Relaxed structures from a DFT study of CH3C(O)O adsorbed on Cu(111)

They can include metastable forms and reference structures, such as a clean host or a free molecule. Learned potentials proposed many of the starting structures, and made any amorphous part.

A slab (C2Cu64H3O2), relaxed in rev-vdW-DF2 with the first 32 atoms held:
71
Lattice="10.2041 0 0 -5.102 8.837 0 0 0 25" pbc="T T F"
Cu 1.276 0.736 6
Cu 3.826 0.736 6
Cu 6.378 0.736 6
Cu 8.929 0.736 6
Cu 0 2.946 6
Cu 2.551 2.946 6
Cu 5.102 2.946 6
Cu 7.653 2.946 6
Cu -1.276 5.155 6
Cu 1.275 5.155 6
Cu 3.826 5.155 6
Cu 6.378 5.155 6
Cu -2.551 7.364 6
Cu 0 7.364 6
Cu 2.551 7.364 6
Cu 5.102 7.364 6
Cu 0 0 8.083
Cu 2.551 0 8.083
Cu 5.102 0 8.083
Cu 7.653 0 8.083
Cu -1.276 2.209 8.083
Cu 1.275 2.209 8.083
Cu 3.826 2.209 8.083
Cu 6.378 2.209 8.083
Cu -2.551 4.418 8.083
Cu 0 4.418 8.083
Cu 2.551 4.418 8.083
Cu 5.102 4.418 8.083
Cu -3.827 6.628 8.083
Cu -1.276 6.628 8.083
Cu 1.276 6.628 8.083
Cu 3.826 6.628 8.083
Cu -0.031 1.488 10.14
Cu 2.521 1.488 10.146
Cu 5.075 1.488 10.136
Cu 7.62 1.492 10.139
Cu -1.308 3.699 10.139
Cu 1.246 3.699 10.144
Cu 3.799 3.7 10.146
Cu -0.031 5.911 10.139
Cu 2.523 5.911 10.14
Cu 1.243 8.12 10.139
Cu 3.796 8.118 10.135
Cu 6.348 3.723 10.178
Cu -2.596 5.917 10.193
Cu 5.09 5.899 10.169
Cu -3.839 8.107 10.169
Cu -1.325 8.106 10.178
Cu 1.233 0.782 12.19
Cu 3.802 0.779 12.191
Cu 6.345 0.755 12.201
Cu 8.89 0.758 12.201
Cu 5.054 2.946 12.191
Cu 7.633 2.942 12.19
Cu -0.03 2.962 12.205
Cu 2.512 2.969 12.209
Cu -1.271 5.153 12.169
Cu 1.247 5.173 12.205
Cu 3.766 5.17 12.19
Cu -0.007 7.383 12.19
Cu 2.513 7.387 12.201
Cu 5.033 7.404 12.168
Cu 6.333 5.153 12.308
Cu -2.571 7.404 12.307
O 6.398 5.312 14.283
O -2.676 7.272 14.283
C -3.253 6.299 14.866
C -3.316 6.334 16.374
H 5.946 6.821 16.667
H 6.884 5.317 16.782
H -2.484 6.919 16.782

A slab (C2Cu64H3O2), relaxed in rev-vdW-DF2 with the first 32 atoms held:
71
Lattice="10.2041 0 0 -5.102 8.837 0 0 0 25" pbc="T T F"
Cu 1.276 0.736 6
Cu 3.826 0.736 6
Cu 6.378 0.736 6
Cu 8.929 0.736 6
Cu 0 2.946 6
Cu 2.551 2.946 6
Cu 5.102 2.946 6
Cu 7.653 2.946 6
Cu -1.276 5.155 6
Cu 1.275 5.155 6
Cu 3.826 5.155 6
Cu 6.378 5.155 6
Cu -2.551 7.364 6
Cu 0 7.364 6
Cu 2.551 7.364 6
Cu 5.102 7.364 6
Cu 0 0 8.083
Cu 2.551 0 8.083
Cu 5.102 0 8.083
Cu 7.653 0 8.083
Cu -1.276 2.209 8.083
Cu 1.275 2.209 8.083
Cu 3.826 2.209 8.083
Cu 6.378 2.209 8.083
Cu -2.551 4.418 8.083
Cu 0 4.418 8.083
Cu 2.551 4.418 8.083
Cu 5.102 4.418 8.083
Cu -3.827 6.628 8.083
Cu -1.276 6.628 8.083
Cu 1.276 6.628 8.083
Cu 3.826 6.628 8.083
Cu -0.029 1.485 10.143
Cu 2.529 1.489 10.133
Cu 5.075 1.491 10.14
Cu 7.622 1.487 10.14
Cu -1.309 3.696 10.146
Cu 1.247 3.692 10.141
Cu 6.347 3.697 10.141
Cu -2.584 5.91 10.139
Cu -0.035 5.911 10.137
Cu -1.302 8.124 10.134
Cu 3.797 3.722 10.171
Cu 2.521 5.907 10.158
Cu 5.061 5.922 10.183
Cu -3.871 8.11 10.166
Cu 1.265 8.107 10.167
Cu 3.805 8.101 10.183
Cu 1.263 0.789 12.184
Cu 3.8 0.761 12.202
Cu 6.339 0.759 12.206
Cu 8.886 0.78 12.184
Cu -0.05 2.956 12.209
Cu 2.508 2.955 12.195
Cu 5.07 2.961 12.206
Cu 7.611 2.96 12.211
Cu 1.175 5.137 12.163
Cu -1.325 5.168 12.208
Cu 3.77 5.151 12.25
Cu 6.362 5.154 12.183
Cu -2.545 7.385 12.184
Cu -0.047 7.383 12.196
Cu 2.488 7.379 12.245
Cu 5.134 7.42 12.282
O 3.086 6.207 14.005
O 5.009 7.342 14.295
C 3.994 6.749 14.748
C 3.797 6.646 16.236
H 3.753 5.584 16.52
H 2.828 7.091 16.503
H 4.606 7.147 16.775
